Relaxed structures from a DFT study of these cases, among others:
- the reaction Ga* + F* + HCl(g) → GaCl* + HF(g) at a top Ga atom (originally bonded to 5 F) on amorphous GaF3
- the reaction GaCl* + 2 F* → Ga vacancy + GaF2Cl(g) at a top Ga atom (originally bonded to 5 F) on amorphous GaF3
- the reaction Ga* + 3 F* → Ga vacancy + GaF3(g) at a top Ga atom (originally bonded to 5 F) on amorphous GaF3
- the reaction Ga* + 3 F* + HCl(g) → Ga vacancy + GaF2Cl(g) + HF(g) at a top Ga atom (originally bonded to 5 F) on amorphous GaF3
- the vacancy left by removing a top Ga atom (originally bonded to 5 F) and 3 F on amorphous GaF3
- gaseous GaF2Cl
- the reaction Ga* + F* + SiCl4(g) → GaCl* + SiFCl3(g) at a top Ga atom (originally bonded to 5 F) on amorphous GaF3
- the reaction Ga* + 3 F* + SiCl4(g) → Ga vacancy + GaF2Cl(g) + SiFCl3(g) at a top Ga atom (originally bonded to 5 F) on amorphous GaF3

They can include metastable forms and reference structures, such as a clean host or a free molecule. Learned potentials proposed many of the starting structures, and made any amorphous part.

A slab (69 F and 23 Ga atoms), relaxed in r2SCAN+rVV10 with the first 37 atoms held:
92
Lattice="11.8 0 0 0 11.8 0 0 0 30" pbc="T T F"
F 5.499 10.3 6
F 2.721 4.565 6.251
F 8.123 4.655 6.911
F 0.906 1.278 6.956
F 5.497 5.391 7.026
F 10.036 0.454 7.3
F 3.39 7.111 7.346
F 7.75 7.463 7.412
Ga 3.699 5.171 7.524
F 10.577 3.028 7.555
Ga 5.578 10.918 7.602
F 7.37 11.511 7.599
F 5.22 0.968 7.843
Ga 7.06 5.948 7.872
F 0.721 6.88 7.936
F 3.733 10.646 8.024
Ga 11.488 1.407 8.189
F 8.195 2.291 8.338
F 4.308 3.477 8.263
Ga 9.163 3.945 8.331
F 10.085 5.64 8.307
F 1.759 9.291 8.547
Ga 8.721 0.465 8.625
Ga 2.305 7.481 8.839
F 2.752 1.047 8.898
F 10.232 8.165 8.928
F 5.935 9.578 8.884
F 2.911 5.622 9.138
F 5.808 6.727 9.138
F 9.158 10.447 9.086
Ga 2.246 11.035 9.052
F 0.512 11.544 9.05
Ga 4.396 1.905 9.258
F 7.716 4.903 9.253
Ga 11.276 6.661 9.362
F 0.51 2.511 9.515
F 10.194 1.097 9.606
F 3.768 8.162 9.825
F 0.244 5.058 9.931
F 9.919 3.658 10.035
F 4.778 0.149 10.1
F 7.617 0.456 10.153
F 0.995 7.464 10.23
Ga 5.654 8.246 10.212
F 7.617 8.173 10.197
F 5.87 2.302 10.327
Ga 9.242 9.079 10.274
F 3.359 2.872 10.561
F 2.82 10.68 10.743
Ga 11.561 3.509 10.92
F 10.127 6.664 10.881
F 7.923 3.265 11.328
F 10.743 9.2 11.339
F 5.489 4.724 11.395
F 5.314 9.67 11.393
Ga 7.122 1.522 11.679
F 7.865 5.898 11.723
F 1.402 3.855 11.778
F 2.901 6.292 11.85
F 5.408 7.248 11.788
Ga 4.38 11.246 11.795
F 11.386 1.957 11.919
F 8.526 9.772 11.88
F 1.989 8.779 12.228
F 3.677 1.149 12.304
Ga 2.766 2.752 12.325
F 10.781 4.58 12.313
F 1.092 11.526 12.327
F 5.988 0.152 12.378
Ga 7.044 4.352 12.539
Ga 9.543 5.896 12.541
Ga 4.523 5.764 12.607
F 8.492 1.073 12.652
F 6.272 2.725 13.012
F 10.508 11.419 13.037
F 3.694 4.071 13.173
Ga 9.962 9.639 13.178
Ga 2.107 7.307 13.344
F 9.704 7.49 13.301
F 3.489 10.606 13.293
Ga 0.017 0.897 13.503
Ga 1.607 10.162 13.544
F 1.674 2.015 13.574
F 8.584 4.69 13.643
F 0.672 6.365 13.565
F 5.995 5.39 13.712
F 11.731 9.253 13.691
F 3.735 6.709 14.053
F 2.182 8.709 14.636
F 9.029 9.654 14.631
F 11.021 1.859 14.695
F 1.025 11.454 14.722

A slab (69 F and 23 Ga atoms), relaxed in r2SCAN+rVV10 with the first 37 atoms held:
92
Lattice="11.8 0 0 0 11.8 0 0 0 30" pbc="T T F"
F 5.499 10.3 6
F 2.721 4.565 6.251
F 8.123 4.655 6.911
F 0.906 1.278 6.956
F 5.497 5.391 7.026
F 10.036 0.454 7.3
F 3.39 7.111 7.346
F 7.75 7.463 7.412
Ga 3.699 5.171 7.524
F 10.577 3.028 7.555
Ga 5.578 10.918 7.602
F 7.37 11.511 7.599
F 5.22 0.968 7.843
Ga 7.06 5.948 7.872
F 0.721 6.88 7.936
F 3.733 10.646 8.024
Ga 11.488 1.407 8.189
F 8.195 2.291 8.338
F 4.308 3.477 8.263
Ga 9.163 3.945 8.331
F 10.085 5.64 8.307
F 1.759 9.291 8.547
Ga 8.721 0.465 8.625
Ga 2.305 7.481 8.839
F 2.752 1.047 8.898
F 10.232 8.165 8.928
F 5.935 9.578 8.884
F 2.911 5.622 9.138
F 5.808 6.727 9.138
F 9.158 10.447 9.086
Ga 2.246 11.035 9.052
F 0.512 11.544 9.05
Ga 4.396 1.905 9.258
F 7.716 4.903 9.253
Ga 11.276 6.661 9.362
F 0.51 2.511 9.515
F 10.194 1.097 9.606
F 3.763 8.18 9.815
F 0.261 5.056 9.926
F 9.896 3.637 10.008
F 4.75 0.246 10.234
F 7.631 0.485 10.158
F 5.948 2.375 10.204
F 0.991 7.445 10.216
Ga 5.655 8.25 10.234
Ga 9.337 9.134 10.347
F 7.687 8.294 10.39
F 3.465 2.826 10.628
F 10.066 6.524 10.841
F 2.807 10.697 10.752
Ga 11.542 3.534 10.89
F 5.45 9.714 11.324
F 7.93 3.25 11.396
F 5.429 4.702 11.397
F 10.851 8.826 11.397
F 1.647 1.082 11.534
Ga 7.039 1.59 11.583
F 2.845 6.276 11.602
F 1.34 3.741 11.816
F 7.794 5.888 11.754
F 5.301 7.223 11.785
F 8.785 10.295 11.758
F 11.445 11.161 11.792
F 11.11 2.03 11.923
Ga 4.41 11.233 11.915
F 1.664 8.868 12.031
F 6.144 0.149 12.33
Ga 2.681 2.533 12.312
F 10.569 4.389 12.306
F 8.572 1.02 12.526
Ga 6.94 4.391 12.562
Ga 4.346 5.726 12.557
Ga 9.504 5.834 12.557
F 3.906 1.198 12.655
F 0.408 6.159 12.728
Ga 0.344 0.794 12.878
Ga 1.775 7.225 12.919
Ga 0.135 9.632 12.879
F 6.273 2.691 13.003
F 3.524 4.043 13.089
F 3.775 10.364 13.277
Ga 9.157 11.261 13.38
F 9.694 7.246 13.528
F 8.428 4.631 13.683
F 5.777 5.387 13.716
F 1.08 11.051 13.709
F 1.483 2.015 13.762
F 10.358 9.859 13.813
F 3.305 6.773 13.869
F 10.606 0.577 13.956
F 0.733 8.317 14.111
F 7.941 11.007 14.57

A slab (69 F and 23 Ga atoms), relaxed in r2SCAN+rVV10 with the first 37 atoms held:
92
Lattice="11.8 0 0 0 11.8 0 0 0 30" pbc="T T F"
F 5.499 10.3 6
F 2.721 4.565 6.251
F 8.123 4.655 6.911
F 0.906 1.278 6.956
F 5.497 5.391 7.026
F 10.036 0.454 7.3
F 3.39 7.111 7.346
F 7.75 7.463 7.412
Ga 3.699 5.171 7.524
F 10.577 3.028 7.555
Ga 5.578 10.918 7.602
F 7.37 11.511 7.599
F 5.22 0.968 7.843
Ga 7.06 5.948 7.872
F 0.721 6.88 7.936
F 3.733 10.646 8.024
Ga 11.488 1.407 8.189
F 8.195 2.291 8.338
F 4.308 3.477 8.263
Ga 9.163 3.945 8.331
F 10.085 5.64 8.307
F 1.759 9.291 8.547
Ga 8.721 0.465 8.625
Ga 2.305 7.481 8.839
F 2.752 1.047 8.898
F 10.232 8.165 8.928
F 5.935 9.578 8.884
F 2.911 5.622 9.138
F 5.808 6.727 9.138
F 9.158 10.447 9.086
Ga 2.246 11.035 9.052
F 0.512 11.544 9.05
Ga 4.396 1.905 9.258
F 7.716 4.903 9.253
Ga 11.276 6.661 9.362
F 0.51 2.511 9.515
F 10.194 1.097 9.606
F 3.763 8.18 9.815
F 0.261 5.057 9.927
F 9.896 3.637 10.009
F 4.75 0.246 10.235
F 7.631 0.485 10.158
F 5.948 2.375 10.204
F 0.992 7.445 10.216
Ga 5.656 8.25 10.234
Ga 9.336 9.134 10.347
F 7.687 8.293 10.389
F 3.465 2.826 10.629
F 10.064 6.526 10.841
F 2.806 10.698 10.753
Ga 11.542 3.534 10.89
F 5.45 9.715 11.324
F 7.93 3.25 11.396
F 5.429 4.702 11.397
F 10.854 8.827 11.396
F 1.646 1.083 11.535
Ga 7.04 1.59 11.583
F 2.845 6.275 11.602
F 1.34 3.741 11.816
F 7.794 5.888 11.753
F 5.301 7.223 11.785
F 8.784 10.29 11.758
F 11.438 11.164 11.794
F 11.108 2.032 11.925
Ga 4.41 11.233 11.915
F 1.665 8.868 12.03
F 6.145 0.149 12.33
Ga 2.68 2.534 12.312
F 10.569 4.39 12.306
F 8.574 1.018 12.524
Ga 6.94 4.391 12.562
Ga 4.346 5.725 12.557
Ga 9.503 5.835 12.556
F 3.905 1.197 12.655
F 0.407 6.162 12.723
Ga 0.342 0.795 12.879
Ga 1.775 7.225 12.918
Ga 0.135 9.631 12.877
F 6.273 2.691 13.003
F 3.524 4.042 13.089
F 3.776 10.364 13.277
Ga 9.159 11.26 13.379
F 9.691 7.248 13.527
F 8.428 4.631 13.682
F 5.777 5.387 13.716
F 1.08 11.051 13.706
F 1.481 2.016 13.763
F 10.358 9.859 13.814
F 3.305 6.773 13.869
F 10.606 0.578 13.96
F 0.733 8.317 14.11
F 7.942 11.005 14.569

A slab (69 F and 23 Ga atoms), relaxed in r2SCAN+rVV10 with the first 37 atoms held:
92
Lattice="11.8 0 0 0 11.8 0 0 0 30" pbc="T T F"
F 5.499 10.3 6
F 2.721 4.565 6.251
F 8.123 4.655 6.911
F 0.906 1.278 6.956
F 5.497 5.391 7.026
F 10.036 0.454 7.3
F 3.39 7.111 7.346
F 7.75 7.463 7.412
Ga 3.699 5.171 7.524
F 10.577 3.028 7.555
Ga 5.578 10.918 7.602
F 7.37 11.511 7.599
F 5.22 0.968 7.843
Ga 7.06 5.948 7.872
F 0.721 6.88 7.936
F 3.733 10.646 8.024
Ga 11.488 1.407 8.189
F 8.195 2.291 8.338
F 4.308 3.477 8.263
Ga 9.163 3.945 8.331
F 10.085 5.64 8.307
F 1.759 9.291 8.547
Ga 8.721 0.465 8.625
Ga 2.305 7.481 8.839
F 2.752 1.047 8.898
F 10.232 8.165 8.928
F 5.935 9.578 8.884
F 2.911 5.622 9.138
F 5.808 6.727 9.138
F 9.158 10.447 9.086
Ga 2.246 11.035 9.052
F 0.512 11.544 9.05
Ga 4.396 1.905 9.258
F 7.716 4.903 9.253
Ga 11.276 6.661 9.362
F 0.51 2.511 9.515
F 10.194 1.097 9.606
F 3.752 8.169 9.827
F 9.924 3.651 10.009
F 0.298 5.081 9.959
F 4.769 0.183 10.157
F 7.631 0.491 10.154
F 0.98 7.535 10.203
Ga 5.616 8.217 10.238
F 5.932 2.328 10.27
F 7.572 8.17 10.35
Ga 9.184 9.085 10.304
F 3.451 2.764 10.628
F 9.982 6.361 10.713
F 2.811 10.639 10.785
Ga 11.545 3.553 10.927
F 5.513 4.722 11.265
F 1.565 1.013 11.447
F 8.022 3.136 11.358
F 5.382 9.666 11.364
Ga 7.067 1.504 11.616
F 8.493 10.344 11.561
F 10.171 8.526 11.689
F 1.374 3.709 11.804
F 2.779 6.027 11.822
F 5.314 7.15 11.764
Ga 4.397 11.204 11.82
F 10.944 11.241 11.815
F 11.092 2.073 11.989
F 6.102 0.097 12.333
Ga 2.647 2.478 12.319
Ga 6.983 4.339 12.338
F 10.751 4.565 12.358
F 8.263 5.588 12.364
F 0.187 6.925 12.505
F 3.836 1.062 12.576
Ga 4.403 5.627 12.599
Ga 10.209 6.342 12.562
F 8.521 0.928 12.679
F 2.406 8.477 12.676
Ga 0.311 0.668 12.792
F 6.375 2.674 12.981
F 3.721 3.831 13.04
Ga 9.471 11.15 12.982
Ga 1.818 6.758 13.437
F 3.898 10.402 13.373
F 1.189 10.882 13.39
F 5.956 5.222 13.623
F 1.5 1.853 13.708
F 10.745 0.42 14.02
F 3.705 6.6 14.012
F 9.732 6.89 14.115
F 1.378 5.235 14.172
Ga 2.315 9.614 14.17
F 8.998 10.095 14.249
F 1.412 8.059 14.777
F 2.717 10.237 15.724

A slab (69 F and 23 Ga atoms), relaxed in r2SCAN+rVV10 with the first 37 atoms held:
92
Lattice="11.8 0 0 0 11.8 0 0 0 30" pbc="T T F"
F 5.499 10.3 6
F 2.721 4.565 6.251
F 8.123 4.655 6.911
F 0.906 1.278 6.956
F 5.497 5.391 7.026
F 10.036 0.454 7.3
F 3.39 7.111 7.346
F 7.75 7.463 7.412
Ga 3.699 5.171 7.524
F 10.577 3.028 7.555
Ga 5.578 10.918 7.602
F 7.37 11.511 7.599
F 5.22 0.968 7.843
Ga 7.06 5.948 7.872
F 0.721 6.88 7.936
F 3.733 10.646 8.024
Ga 11.488 1.407 8.189
F 8.195 2.291 8.338
F 4.308 3.477 8.263
Ga 9.163 3.945 8.331
F 10.085 5.64 8.307
F 1.759 9.291 8.547
Ga 8.721 0.465 8.625
Ga 2.305 7.481 8.839
F 2.752 1.047 8.898
F 10.232 8.165 8.928
F 5.935 9.578 8.884
F 2.911 5.622 9.138
F 5.808 6.727 9.138
F 9.158 10.447 9.086
Ga 2.246 11.035 9.052
F 0.512 11.544 9.05
Ga 4.396 1.905 9.258
F 7.716 4.903 9.253
Ga 11.276 6.661 9.362
F 0.51 2.511 9.515
F 10.194 1.097 9.606
F 3.756 8.161 9.818
F 0.277 5.081 9.924
F 9.909 3.686 10.036
F 4.707 0.189 10.216
F 5.965 2.284 10.234
F 0.981 7.473 10.208
Ga 5.639 8.223 10.235
F 7.739 0.451 10.26
F 7.666 8.245 10.328
Ga 9.329 9.061 10.3
F 3.475 2.823 10.619
F 10.008 6.74 10.826
F 2.739 10.634 10.77
Ga 11.572 3.571 10.9
F 10.966 9.154 11.246
F 5.4 9.661 11.342
F 1.592 1.108 11.418
F 5.48 4.607 11.423
F 8.021 3.041 11.468
F 7.845 5.736 11.637
F 10.876 11.611 11.612
Ga 6.999 1.482 11.654
F 5.326 7.131 11.732
F 1.381 3.739 11.817
F 2.765 6.032 11.836
F 8.644 10.091 11.776
Ga 4.324 11.16 11.893
F 11.095 2.223 12.087
F 6.079 0.054 12.334
Ga 2.703 2.534 12.32
F 10.797 4.723 12.26
F 1.932 8.468 12.305
Ga 7.02 4.302 12.547
Ga 9.489 5.947 12.541
F 3.872 1.142 12.581
Ga 4.411 5.657 12.611
Ga 0.348 0.767 12.747
F 11.716 7.156 12.718
F 8.402 0.744 12.872
Ga 0.23 9.019 12.949
Ga 9.628 11.213 12.888
F 6.314 2.615 13.048
F 3.656 3.9 13.146
F 0.927 10.785 13.073
F 3.766 10.399 13.345
Ga 1.837 6.892 13.406
F 9.191 7.404 13.427
F 8.562 4.594 13.609
F 1.527 1.853 13.719
F 5.921 5.302 13.709
F 10.415 9.748 13.714
F 3.676 6.788 13.939
F 10.747 0.482 14
F 1.341 5.427 14.207
F 1.031 8.324 14.518

A slab (69 F and 23 Ga atoms), relaxed in r2SCAN+rVV10 with the first 37 atoms held:
92
Lattice="11.8 0 0 0 11.8 0 0 0 30" pbc="T T F"
F 5.499 10.3 6
F 2.721 4.565 6.251
F 8.123 4.655 6.911
F 0.906 1.278 6.956
F 5.497 5.391 7.026
F 10.036 0.454 7.3
F 3.39 7.111 7.346
F 7.75 7.463 7.412
Ga 3.699 5.171 7.524
F 10.577 3.028 7.555
Ga 5.578 10.918 7.602
F 7.37 11.511 7.599
F 5.22 0.968 7.843
Ga 7.06 5.948 7.872
F 0.721 6.88 7.936
F 3.733 10.646 8.024
Ga 11.488 1.407 8.189
F 8.195 2.291 8.338
F 4.308 3.477 8.263
Ga 9.163 3.945 8.331
F 10.085 5.64 8.307
F 1.759 9.291 8.547
Ga 8.721 0.465 8.625
Ga 2.305 7.481 8.839
F 2.752 1.047 8.898
F 10.232 8.165 8.928
F 5.935 9.578 8.884
F 2.911 5.622 9.138
F 5.808 6.727 9.138
F 9.158 10.447 9.086
Ga 2.246 11.035 9.052
F 0.512 11.544 9.05
Ga 4.396 1.905 9.258
F 7.716 4.903 9.253
Ga 11.276 6.661 9.362
F 0.51 2.511 9.515
F 10.194 1.097 9.606
F 3.768 8.162 9.829
F 9.9 3.621 10.008
F 0.233 5.055 9.961
F 6.025 2.457 10.115
F 0.996 7.472 10.207
Ga 5.635 8.219 10.25
F 4.864 0.308 10.269
F 7.756 0.545 10.312
F 7.608 8.15 10.258
Ga 9.219 9.057 10.266
F 3.576 2.777 10.692
F 2.996 10.62 10.669
Ga 11.553 3.487 10.921
F 10.187 6.721 10.89
F 1.728 1.09 11.433
F 10.679 9.192 11.375
F 5.415 9.699 11.415
Ga 6.892 1.66 11.549
F 5.729 4.65 11.499
F 8.193 2.991 11.647
F 8.164 5.744 11.737
F 5.357 7.148 11.747
F 1.391 3.726 11.787
F 8.508 10.003 11.753
F 2.854 5.889 11.896
Ga 4.4 11.202 11.896
F 11.198 1.933 11.955
F 0.904 10.644 11.975
F 10.67 4.432 12.274
F 1.925 8.212 12.348
F 6.182 0.172 12.374
Ga 2.687 2.519 12.358
Ga 4.541 5.583 12.644
F 3.882 1.041 12.687
Ga 7.298 4.415 12.688
Ga 9.895 6.079 12.687
Ga 0.448 0.542 12.756
F 10.57 11.558 12.994
F 6.402 2.703 13.068
F 3.784 3.795 13.133
F 11.672 6.62 13.109
Ga 9.847 9.707 13.139
F 9.294 7.755 13.175
F 3.422 10.29 13.188
Ga 1.884 6.7 13.495
Ga 1.529 9.651 13.481
F 1.452 1.928 13.672
F 8.777 4.903 13.836
F 6.075 5.311 13.784
F 3.814 6.678 13.949
F 11.496 9.224 13.854
F 1.206 11.323 14.259
F 1.626 5.246 14.413
F 8.837 10.104 14.491
F 1.872 8.279 14.71
